Relaxed surfaces of Si5O2N2 (P21)

Miller indices refer to the conventional cell with roughly a = 5.3 Å, b = 4.9 Å, c = 10.2 Å, beta = 90.3°. A slab's termination, or an adsorbate's site, needn't be the most stable one. Unless it was free, the lattice is the bulk crystal's, which may come from another functional.

A (001) slab (16 N, 16 O and 40 Si atoms), relaxed in r2SCAN with the first 40 atoms held:
72
Lattice="5.4909 0 0 0 9.8114 0 0 0 33.8958" pbc="T T F"
Si 2.218 1.464 12.535
Si 2.218 6.37 12.535
Si 0.558 3.89 12.563
Si 0.558 8.796 12.563
N 0.708 0.68 12.881
N 2.066 3.135 12.946
N 0.708 5.586 12.881
N 2.066 8.041 12.946
N 3.457 0.682 13.447
N 3.457 5.588 13.447
N 4.815 3.133 13.512
N 4.815 8.039 13.512
Si 4.965 1.437 13.83
Si 4.965 6.343 13.83
Si 3.305 3.917 13.858
Si 3.305 8.823 13.858
O 5.307 1.13 15.394
O 2.951 3.789 15.433
O 5.307 6.036 15.394
O 2.951 8.695 15.433
Si 5.003 1.645 16.937
Si 5.003 6.55 16.937
Si 3.292 3.278 16.959
Si 3.292 8.183 16.959
Si 1.397 2.462 18.068
Si 1.397 7.367 18.068
Si 4.158 0.009 18.403
Si 4.158 4.915 18.403
Si 2.264 0.825 19.511
Si 0.552 4.097 19.533
Si 2.264 5.731 19.511
Si 0.552 9.003 19.533
O 2.604 1.336 21.037
O 2.604 6.242 21.037
O 0.248 3.583 21.076
O 0.248 8.489 21.076
Si 2.25 1.464 22.612
Si 0.59 3.89 22.64
Si 2.25 6.37 22.612
Si 0.59 8.796 22.64
Si 3.376 3.597 6.593
Si 4.896 2.096 7.507
Si 1.657 2.563 7.985
Si 4.343 5.056 8.244
Si 4.193 0.107 8.274
Si 0.587 6.666 8.433
Si 2.245 0.708 9.384
Si 0.427 8.898 9.438
Si 0.654 4.12 9.503
Si 2.438 5.664 9.458
O 2.504 1.212 10.948
O 0.211 3.607 10.999
O 2.634 6.309 10.957
O 0.147 8.532 11.022
N 0.753 0.672 22.987
N 0.752 5.578 22.986
N 2.093 3.123 23.083
N 2.093 8.029 23.083
N 3.507 0.656 23.421
N 3.507 5.562 23.421
N 4.856 3.105 23.575
N 4.856 8.01 23.574
Si 4.972 1.415 23.9
Si 3.366 3.926 23.927
Si 4.972 6.32 23.9
Si 3.366 8.832 23.926
O 5.083 1.021 25.493
O 5.084 5.926 25.493
O 3.271 3.997 25.567
O 3.271 8.902 25.567
Si 4.221 0.054 26.558
Si 4.221 4.961 26.558

A (101) slab (12 N, 12 O and 30 Si atoms), relaxed in r2SCAN:
54
Lattice="4.9057 0 0 0 11.4604 0 0 0 26.7414" pbc="T T F"
N 4.167 3.047 6.99
Si 2.697 9.685 7.024
O 1.402 1.25 7.3
Si 0.784 2.712 7.353
O 1.333 6.613 7.747
Si 1.146 8.237 7.795
N 1.734 3.915 8.061
Si 1.793 11.437 8.343
Si 3.436 3.639 8.358
Si 0.964 5.328 8.717
Si 4.034 8.886 8.794
N 4.179 5.114 8.97
O 3.564 2.556 9.605
O 3.546 7.668 9.797
Si 0.028 10.796 9.809
Si 3.247 0.969 9.938
N 1.728 5.671 10.229
Si 3.407 6.091 10.178
N 4.183 5.83 11.698
Si 0.954 5.412 11.751
Si 0.775 10.57 12.026
Si 2.408 0.783 12.109
O 1.105 3.855 12.163
O 1.28 9.055 12.471
N 1.734 6.428 12.921
Si 1.603 2.687 13.21
Si 3.43 6.218 13.207
Si 0.977 7.857 13.535
Si 4.055 11.389 13.531
N 4.187 7.648 13.821
O 3.733 5.02 14.27
Si 4.861 1.833 14.632
O 3.558 10.221 14.579
Si 3.228 3.506 14.715
N 1.73 8.246 15.043
Si 3.406 8.663 14.991
N 4.181 8.405 16.512
Si 0.955 7.985 16.564
Si 0.794 1.646 16.803
Si 2.481 3.279 16.932
O 1.093 6.408 16.945
O 1.111 0.06 17.136
N 1.726 8.962 17.772
Si 1.581 5.189 17.947
Si 3.417 8.748 18.024
Si 4.245 2.639 18.399
Si 0.983 10.437 18.383
N 4.187 10.161 18.68
Si 3.599 5.839 18.946
O 3.786 7.463 18.994
O 3.855 1.365 19.442
Si 3.237 11.364 19.389
Si 0.244 4.391 19.718
N 1.714 11.028 19.751

A (001) slab (8 N, 8 O and 20 Si atoms), relaxed in r2SCAN with the first 20 atoms held:
36
Lattice="4.9057 0 0 0 5.4909 0 0 0 32.7651" pbc="T T F"
Si 1.016 0.558 11.433
Si 3.442 2.218 11.405
N 4.226 0.708 11.751
N 1.771 2.066 11.815
N 4.224 3.457 12.317
N 1.773 4.815 12.381
Si 0.989 3.305 12.727
Si 3.469 4.965 12.699
O 1.116 2.951 14.303
O 3.776 5.307 14.263
Si 1.628 3.292 15.828
Si 3.261 5.003 15.806
Si 2.444 1.397 16.937
Si 4.897 4.158 17.272
Si 0.808 0.552 18.403
Si 4.081 2.264 18.38
O 1.323 0.248 19.946
O 3.569 2.604 19.906
Si 1.016 0.59 21.509
Si 3.442 2.25 21.481
Si 2.758 0.761 6.963
Si 4.088 4.591 7.688
Si 4.074 2.246 8.249
Si 0.881 0.574 8.303
O 3.605 2.525 9.819
O 1.308 0.239 9.87
N 4.23 0.742 21.855
N 1.776 2.093 21.914
N 4.241 3.481 22.382
N 1.786 4.845 22.415
Si 1.004 3.354 22.798
Si 3.466 4.975 22.77
O 1.216 3.151 24.399
O 3.711 5.191 24.365
Si 1.207 3.576 25.996
Si 3.666 4.823 25.976

A (100) slab (8 N, 8 O and 20 Si atoms), relaxed in r2SCAN:
36
Lattice="4.9057 0 0 0 10.0769 0 0 0 24.2887" pbc="T T F"
O 1.511 7.395 7.005
N 4.178 5.696 7.395
Si 0.819 6.049 7.584
Si 1.138 8.814 7.812
Si 2.693 0.355 7.893
N 1.751 5.277 8.736
Si 3.425 5.742 8.882
Si 3.979 8.781 9.029
O 3.4 7.297 9.458
O 1.124 2.759 9.566
Si 1.682 1.228 9.865
Si 0.945 4.313 9.953
N 4.185 4.743 10.093
Si 4.9 9.959 10.811
N 1.727 4.683 11.457
Si 3.242 1.297 11.641
Si 3.428 4.389 11.609
O 3.736 2.835 11.986
O 1.283 7.207 12.302
Si 0.789 8.745 12.648
Si 0.975 5.653 12.68
N 4.18 5.359 12.831
Si 2.447 0.083 13.477
N 1.732 5.299 14.196
Si 3.398 5.728 14.335
Si 4.134 8.814 14.424
O 3.577 7.283 14.723
O 0.947 2.744 14.831
Si 1.526 1.261 15.26
Si 0.972 4.3 15.406
N 4.204 4.765 15.553
Si 0.241 9.687 16.396
Si 3.591 1.228 16.477
Si 3.271 3.993 16.705
N 1.726 4.346 16.894
O 3.964 2.647 17.284
